Relaxed structures: R-3m SrCN2(01-12) on Pnma Sb2Se3(101)

3 cells of SrCN2(01-12) on 1 of Sb2Se3(101), with [2-1-10] along [010]; the film is strained by +1.0% and +0.7% in the plane and +0.8% along its normal. The learned potential PET-MAD placed the film on the substrate, for up to three pairs of terminations. DFT then relaxed up to 6 Å on each side of the interface, with the rest of the substrate held and the rest of the film rigid, and the same atoms of each slab alone.

The interface (18 C, 36 N, 24 Sb, 36 Se and 18 Sr atoms), relaxed in r2SCAN+rVV10:
132
Lattice="3.9915 0 0 0 16.7098 0 0 0 57.6" pbc="T T F"
Se 2.996 14.915 7.201
Se 0.998 11.791 8.46
Se 0.988 8.284 8.898
Sb 1.002 14.415 8.859
Sb 2.983 6.592 9.359
Se 0.995 4.117 10.322
Sb 2.994 11.035 10.286
Sb 2.987 1.997 10.937
Se 2.996 13.41 11.296
Se 0.995 0.184 11.661
Se 2.987 6.963 11.955
Se 1.001 10.396 12.471
Sb 0.987 5.099 12.701
Se 2.994 2.97 13.332
Sb 0.998 12.845 13.348
Sb 0.998 0.626 14.312
Se 2.994 15.548 14.475
Sb 2.994 9.497 14.813
Se 2.994 12.143 15.19
Se 2.994 6.311 15.384
Se 0.998 9.389 16.605
Se 0.998 3.556 16.8
Sb 0.998 6.202 17.177
Se 0.998 0.151 17.515
Sb 2.994 15.073 17.678
Sb 2.994 2.855 18.642
Se 0.998 12.729 18.658
Sb 2.994 10.597 19.273
Se 2.994 5.293 19.549
Se 0.998 8.777 20.03
Se 2.994 15.53 20.311
Se 0.998 2.304 20.792
Sb 0.998 13.71 21.068
Sb 0.998 4.742 21.699
Se 2.994 11.578 21.683
Sb 0.998 9.234 22.663
Se 2.994 7.446 22.826
Sb 2.994 1.395 23.164
Se 2.994 4.041 23.541
Se 2.994 14.918 23.736
Se 0.998 1.286 24.956
Se 0.998 12.164 25.151
Sb 0.998 14.809 25.528
Se 0.998 8.759 25.866
Sb 2.994 6.971 26.029
Sb 2.994 11.462 26.993
Se 1.004 4.566 27.144
Sb 3.003 2.292 27.895
Se 2.995 13.826 28.061
Se 1.006 0.498 28.517
Se 2.999 7.37 28.698
Se 0.999 10.801 28.991
Sb 1.004 5.545 29.509
Sb 0.996 13.106 30.218
Se 3 3.449 30.272
Sb 2.997 9.573 30.871
Sb 1.01 1.041 31.365
Se 3.005 15.969 31.672
Se 2.997 12.124 31.94
Se 1 8.323 32.184
N 1.017 1.641 33.618
C 1.019 0.603 34.319
Sr 3.015 3.372 34.299
N 1.019 4.871 34.278
Sr 3.016 14.466 34.686
C 1.024 6.006 34.763
N 1.02 12.942 34.798
Sr 3.022 8.789 34.893
C 1.024 11.716 34.873
N 1.027 10.494 35.024
N 1.022 16.305 34.99
N 1.028 7.091 35.337
N 3.021 3.573 36.885
N 3.022 14.801 37.254
N 3.024 9.184 37.438
C 3.022 2.497 37.494
Sr 1.027 5.314 37.523
Sr 1.029 10.851 37.644
Sr 1.027 16.407 37.636
C 3.024 13.659 37.715
C 3.024 8.021 37.825
N 3.023 1.418 38.088
N 3.023 6.845 38.191
N 3.025 12.515 38.162
N 1.03 4.983 40.17
N 1.03 10.553 40.17
N 1.03 16.123 40.17
Sr 3.026 1.116 40.749
Sr 3.026 6.686 40.749
Sr 3.026 12.256 40.749
C 1.031 3.901 40.751
C 1.031 9.471 40.751
C 1.031 15.041 40.751
N 1.032 2.82 41.331
N 1.032 8.39 41.331
N 1.032 13.96 41.331
N 3.026 0.834 43.314
N 3.026 6.404 43.314
N 3.026 11.973 43.314
Sr 1.03 2.537 43.894
C 3.027 5.322 43.895
Sr 1.03 8.107 43.894
C 3.027 10.892 43.895
Sr 1.03 13.677 43.894
C 3.027 16.462 43.895
N 3.028 4.241 44.475
N 3.028 9.811 44.475
N 3.028 15.381 44.475
N 1.028 2.303 46.52
N 1.028 7.873 46.52
N 1.028 13.443 46.52
C 1.025 1.17 46.995
C 1.025 6.74 46.995
C 1.025 12.309 46.995
Sr 3.024 3.949 47.064
Sr 3.024 9.519 47.064
Sr 3.024 15.089 47.064
N 1.028 0.038 47.47
N 1.028 5.608 47.47
N 1.028 11.178 47.47
N 3.023 3.893 49.733
N 3.023 9.463 49.733
N 3.023 15.033 49.733
Sr 1.027 5.55 50.033
Sr 1.027 11.12 50.033
Sr 1.027 16.69 50.033
C 3.023 2.702 50.081
C 3.023 8.272 50.081
C 3.023 13.842 50.081
N 3.022 1.524 50.392
N 3.022 7.094 50.392
N 3.022 12.664 50.392

The strained slab of R-3m SrCN2(01-12) alone (18 C, 36 N and 18 Sr atoms), relaxed in r2SCAN+rVV10:
72
Lattice="3.9915 0 0 0 16.7098 0 0 0 30.24" pbc="T T F"
N 1.046 2.08 7.098
N 1.046 7.65 7.098
N 1.046 13.22 7.098
C 1.046 0.896 7.4
Sr 3.042 3.623 7.43
C 1.046 6.466 7.4
Sr 3.042 9.193 7.43
C 1.046 12.036 7.4
Sr 3.042 14.762 7.43
N 1.046 5.27 7.723
N 1.046 10.84 7.723
N 1.046 16.41 7.723
N 3.041 3.617 9.989
N 3.041 9.187 9.989
N 3.04 14.756 9.989
Sr 1.045 5.272 10.383
Sr 1.045 10.842 10.383
Sr 1.045 16.412 10.383
C 3.04 2.48 10.459
C 3.041 8.05 10.459
C 3.041 13.62 10.459
N 3.04 1.34 10.923
N 3.04 6.91 10.923
N 3.04 12.48 10.923
N 1.045 4.973 12.96
N 1.045 10.543 12.96
N 1.045 16.113 12.96
Sr 3.041 1.106 13.54
C 1.046 3.892 13.541
Sr 3.041 6.676 13.54
C 1.046 9.462 13.541
Sr 3.041 12.246 13.54
C 1.046 15.032 13.541
N 1.047 2.811 14.121
N 1.047 8.381 14.121
N 1.047 13.951 14.121
N 3.041 0.824 16.104
N 3.041 6.394 16.104
N 3.041 11.964 16.104
Sr 1.045 2.527 16.684
C 3.042 5.313 16.685
Sr 1.045 8.097 16.684
C 3.042 10.883 16.685
Sr 1.045 13.667 16.684
C 3.042 16.453 16.685
N 3.043 4.232 17.265
N 3.043 9.802 17.265
N 3.043 15.372 17.265
N 1.042 2.294 19.311
N 1.042 7.864 19.311
N 1.042 13.434 19.311
C 1.04 1.16 19.785
C 1.04 6.73 19.785
C 1.04 12.3 19.785
Sr 3.039 3.94 19.854
Sr 3.039 9.51 19.854
Sr 3.039 15.08 19.854
N 1.043 0.028 20.26
N 1.043 5.598 20.26
N 1.043 11.168 20.26
N 3.038 3.883 22.523
N 3.038 9.453 22.523
N 3.038 15.023 22.523
Sr 1.042 5.541 22.823
Sr 1.042 11.111 22.823
Sr 1.042 16.681 22.823
C 3.038 2.693 22.871
C 3.038 8.263 22.871
C 3.038 13.833 22.871
N 3.037 1.514 23.183
N 3.037 7.085 23.183
N 3.037 12.654 23.183
